Relaxed structures from a DFT study of the reaction H* + H* → H2(g) (recombinative desorption) at neighbouring atoms of two dimers in one row (Si-H and Si-H) on H-covered Si(001)-2×1, with one As atom in the nearest like top site that isn't bonded to the site

They can include metastable forms and reference structures, such as a clean host or a free molecule. Learned potentials proposed many of the starting structures, and made any amorphous part.

A slab (AsH47Si111), relaxed in r2SCAN+rVV10 with the first 64 atoms held:
159
Lattice="15.3748 0 0 0 15.3748 0 0 0 25" pbc="T T F"
H 1.922 0.789 6
H 5.766 0.789 6
H 9.609 0.789 6
H 13.453 0.789 6
H 1.922 3.055 6
H 5.766 3.055 6
H 9.609 3.055 6
H 13.453 3.055 6
H 1.922 4.633 6
H 5.766 4.633 6
H 9.609 4.633 6
H 13.453 4.633 6
H 1.922 6.899 6
H 5.766 6.899 6
H 9.609 6.899 6
H 13.453 6.899 6
H 1.922 8.476 6
H 5.766 8.476 6
H 9.609 8.476 6
H 13.453 8.476 6
H 1.922 10.742 6
H 5.766 10.742 6
H 9.609 10.742 6
H 13.453 10.742 6
H 1.922 12.32 6
H 5.766 12.32 6
H 9.609 12.32 6
H 13.453 12.32 6
H 1.922 14.586 6
H 5.766 14.586 6
H 9.609 14.586 6
H 13.453 14.586 6
Si 1.922 1.922 6.968
Si 5.766 1.922 6.968
Si 9.609 1.922 6.968
Si 13.453 1.922 6.968
Si 1.922 5.766 6.968
Si 5.766 5.766 6.968
Si 9.609 5.766 6.968
Si 13.453 5.766 6.968
Si 1.922 9.609 6.968
Si 5.766 9.609 6.968
Si 9.609 9.609 6.968
Si 13.453 9.609 6.968
Si 1.922 13.453 6.968
Si 5.766 13.453 6.968
Si 9.609 13.453 6.968
Si 13.453 13.453 6.968
Si 0 1.922 8.327
Si 3.844 1.922 8.327
Si 7.687 1.922 8.327
Si 11.531 1.922 8.327
Si 0 5.766 8.327
Si 3.844 5.766 8.327
Si 7.687 5.766 8.327
Si 11.531 5.766 8.327
Si 0 9.609 8.327
Si 3.844 9.609 8.327
Si 7.687 9.609 8.327
Si 11.531 9.609 8.327
Si 0 13.453 8.327
Si 3.844 13.453 8.327
Si 7.687 13.453 8.327
Si 11.531 13.453 8.327
Si 3.879 0.002 9.688
Si 7.653 0 9.683
Si 11.566 -0.001 9.682
Si 15.341 0.001 9.686
Si 3.874 3.844 9.682
Si 7.652 3.844 9.681
Si 11.569 3.844 9.678
Si 15.342 3.844 9.685
Si 3.879 7.685 9.688
Si 7.653 7.688 9.683
Si 11.566 7.688 9.683
Si 15.341 7.687 9.686
Si 3.876 11.531 9.684
Si 7.654 11.531 9.685
Si 11.562 11.531 9.685
Si 15.34 11.531 9.685
Si 9.613 3.844 10.942
Si 1.922 0.001 10.959
Si 1.922 3.844 10.959
Si 1.922 7.686 10.959
Si 9.609 7.694 10.951
Si 1.92 11.531 10.958
Si 9.607 11.531 10.961
Si 9.609 15.368 10.951
Si 5.771 0.006 11.134
Si 13.451 0.002 11.13
Si 5.762 3.844 11.121
Si 13.452 3.844 11.126
Si 5.771 7.681 11.134
Si 13.451 7.686 11.13
Si 5.765 11.531 11.126
Si 13.45 11.531 11.128
Si 1.922 1.923 12.276
Si 9.613 1.922 12.251
Si 1.922 5.765 12.276
Si 9.613 5.766 12.25
Si 1.92 9.609 12.274
Si 9.606 9.608 12.276
Si 1.92 13.453 12.274
Si 9.606 13.454 12.276
Si 5.772 1.936 12.537
Si 13.447 1.927 12.532
Si 5.773 5.751 12.537
Si 13.446 5.76 12.532
Si 5.764 9.608 12.528
Si 13.449 9.608 12.53
Si 5.764 13.453 12.528
Si 13.449 13.454 12.53
Si 7.826 1.968 13.75
Si 7.826 5.719 13.749
Si 0.107 1.923 13.769
Si 3.736 1.925 13.772
Si 11.403 1.92 13.762
Si 0.107 5.764 13.769
Si 3.735 5.762 13.772
Si 11.403 5.767 13.761
Si 0.107 9.609 13.768
Si 3.733 9.609 13.767
Si 7.793 9.599 13.77
Si 11.416 9.607 13.771
Si 0.108 13.453 13.768
Si 3.733 13.453 13.767
Si 7.793 13.463 13.769
Si 11.417 13.455 13.771
Si 0.717 0 14.987
Si 3.126 0.001 14.988
Si 8.393 0.028 14.979
Si 10.801 0.003 14.987
Si 0.714 3.844 14.99
Si 3.122 3.844 14.994
Si 10.732 3.844 14.95
Si 0.717 7.687 14.987
Si 3.126 7.687 14.987
Si 8.393 7.659 14.979
Si 10.801 7.684 14.987
Si 0.717 11.531 14.987
Si 3.125 11.531 14.987
Si 8.4 11.531 14.987
Si 10.808 11.531 14.988
As 8.287 3.844 15.197
H 0.182 0 16.381
H 3.66 -0.001 16.382
H 7.854 0.033 16.372
H 11.339 0.013 16.38
H 0.175 3.844 16.382
H 3.657 3.844 16.387
H 11.24 3.844 16.354
H 0.183 7.687 16.381
H 3.659 7.69 16.381
H 7.854 7.652 16.372
H 11.34 7.674 16.379
H 0.181 11.53 16.381
H 3.661 11.531 16.38
H 7.866 11.532 16.381
H 11.342 11.531 16.382
